Relaxed surfaces of LiNbS2 (P63/mmc)

Miller indices refer to the conventional cell with roughly a = 3.3 Å, c = 12.8 Å. A slab's termination, or an adsorbate's site, needn't be the most stable one. Unless it was free, the lattice is the bulk crystal's, which may come from another functional.

A (11-20) slab (14 Li, 14 Nb and 28 S atoms), relaxed in r2SCAN+rVV10:
56
Lattice="5.819 0 0 0 12.8273 0 0 0 24.8588" pbc="T T F"
S 1.828 1.579 7.254
S 1.828 4.834 7.254
S 3.991 7.993 7.254
S 3.991 11.248 7.254
Li 0 0 7.621
Li 0 6.414 7.621
Nb 0.147 3.207 7.689
Nb 5.672 9.62 7.689
Li 2.91 0 8.835
Li 2.91 6.414 8.835
Nb 2.885 3.207 8.985
Nb 2.934 9.62 8.985
S 4.765 1.598 9.111
S 4.765 4.816 9.111
S 1.054 8.012 9.111
S 1.054 11.229 9.111
S 1.925 1.65 10.729
Nb 5.781 3.207 10.744
S 1.925 4.764 10.729
S 3.894 8.064 10.729
Nb 0.038 9.62 10.744
S 3.894 11.177 10.729
Li 0 0 10.777
Li 0 6.414 10.777
Li 2.91 0 12.429
S 4.832 1.636 12.429
Nb 2.89 3.207 12.429
S 4.832 4.778 12.429
Li 2.91 6.414 12.429
S 0.987 8.049 12.429
Nb 2.929 9.62 12.429
S 0.987 11.191 12.429
Li 0 0 14.082
S 1.925 1.65 14.13
Nb 5.781 3.207 14.114
S 1.925 4.764 14.13
Li 0 6.414 14.082
S 3.894 8.064 14.13
Nb 0.038 9.62 14.114
S 3.894 11.177 14.13
S 4.765 1.598 15.747
S 4.765 4.816 15.747
S 1.054 8.012 15.747
S 1.054 11.229 15.747
Nb 2.885 3.207 15.874
Nb 2.934 9.62 15.874
Li 2.91 0 16.024
Li 2.91 6.414 16.024
Li 0 0 17.238
Nb 0.147 3.207 17.17
Li 0 6.414 17.238
Nb 5.672 9.62 17.17
S 1.828 1.579 17.605
S 1.828 4.834 17.605
S 3.991 7.993 17.605
S 3.991 11.248 17.605

A (11-20) slab (20 Li, 20 Nb and 40 S atoms), relaxed in r2SCAN+rVV10 with the first 32 atoms held:
80
Lattice="5.819 0 0 0 12.8273 0 0 0 29.8982" pbc="T T F"
Li 2.91 0 12.429
S 4.849 1.633 12.429
Nb 2.91 3.207 12.429
S 4.849 4.78 12.429
Li 2.91 6.414 12.429
S 0.97 8.047 12.429
Nb 2.91 9.62 12.429
S 0.97 11.194 12.429
Li 0 0 14.109
S 1.94 1.633 14.109
Nb 0 3.207 14.109
S 1.94 4.78 14.109
Li 0 6.414 14.109
S 3.879 8.047 14.109
Nb 0 9.62 14.109
S 3.879 11.194 14.109
Li 2.91 0 15.789
S 4.849 1.633 15.789
Nb 2.91 3.207 15.789
S 4.849 4.78 15.789
Li 2.91 6.414 15.789
S 0.97 8.047 15.789
Nb 2.91 9.62 15.789
S 0.97 11.194 15.789
Li 0 0 17.469
S 1.94 1.633 17.469
Nb 0 3.207 17.469
S 1.94 4.78 17.469
Li 0 6.414 17.469
S 3.879 8.047 17.469
Nb 0 9.62 17.469
S 3.879 11.194 17.469
S 1.833 1.577 7.252
S 1.833 4.836 7.252
S 3.986 7.991 7.252
S 3.986 11.25 7.252
Li 0 0 7.619
Li 0 6.414 7.619
Nb 0.155 3.207 7.689
Nb 5.664 9.62 7.689
Li 2.91 0 8.835
Li 2.91 6.414 8.835
Nb 2.896 3.207 8.98
Nb 2.923 9.62 8.98
S 4.774 1.599 9.114
S 4.774 4.814 9.114
S 1.045 8.013 9.114
S 1.045 11.228 9.114
S 1.937 1.652 10.725
Nb 5.793 3.207 10.75
S 1.937 4.762 10.725
S 3.882 8.066 10.725
Nb 0.026 9.62 10.75
S 3.882 11.175 10.725
Li 0 0 10.779
Li 0 6.414 10.779
Li 2.91 0 19.119
Nb 2.883 3.207 19.148
Li 2.91 6.414 19.119
Nb 2.936 9.62 19.148
S 4.847 1.652 19.173
S 4.847 4.762 19.173
S 0.972 8.066 19.173
S 0.972 11.175 19.173
S 1.864 1.599 20.785
S 1.864 4.814 20.785
S 3.955 8.013 20.785
S 3.955 11.228 20.785
Nb 5.805 3.207 20.918
Nb 0.014 9.62 20.918
Li 0 0 21.063
Li 0 6.414 21.063
Nb 3.064 3.207 22.21
Nb 2.755 9.62 22.21
Li 2.91 0 22.279
Li 2.91 6.414 22.279
S 4.742 1.577 22.647
S 4.742 4.836 22.647
S 1.077 7.991 22.647
S 1.077 11.25 22.647
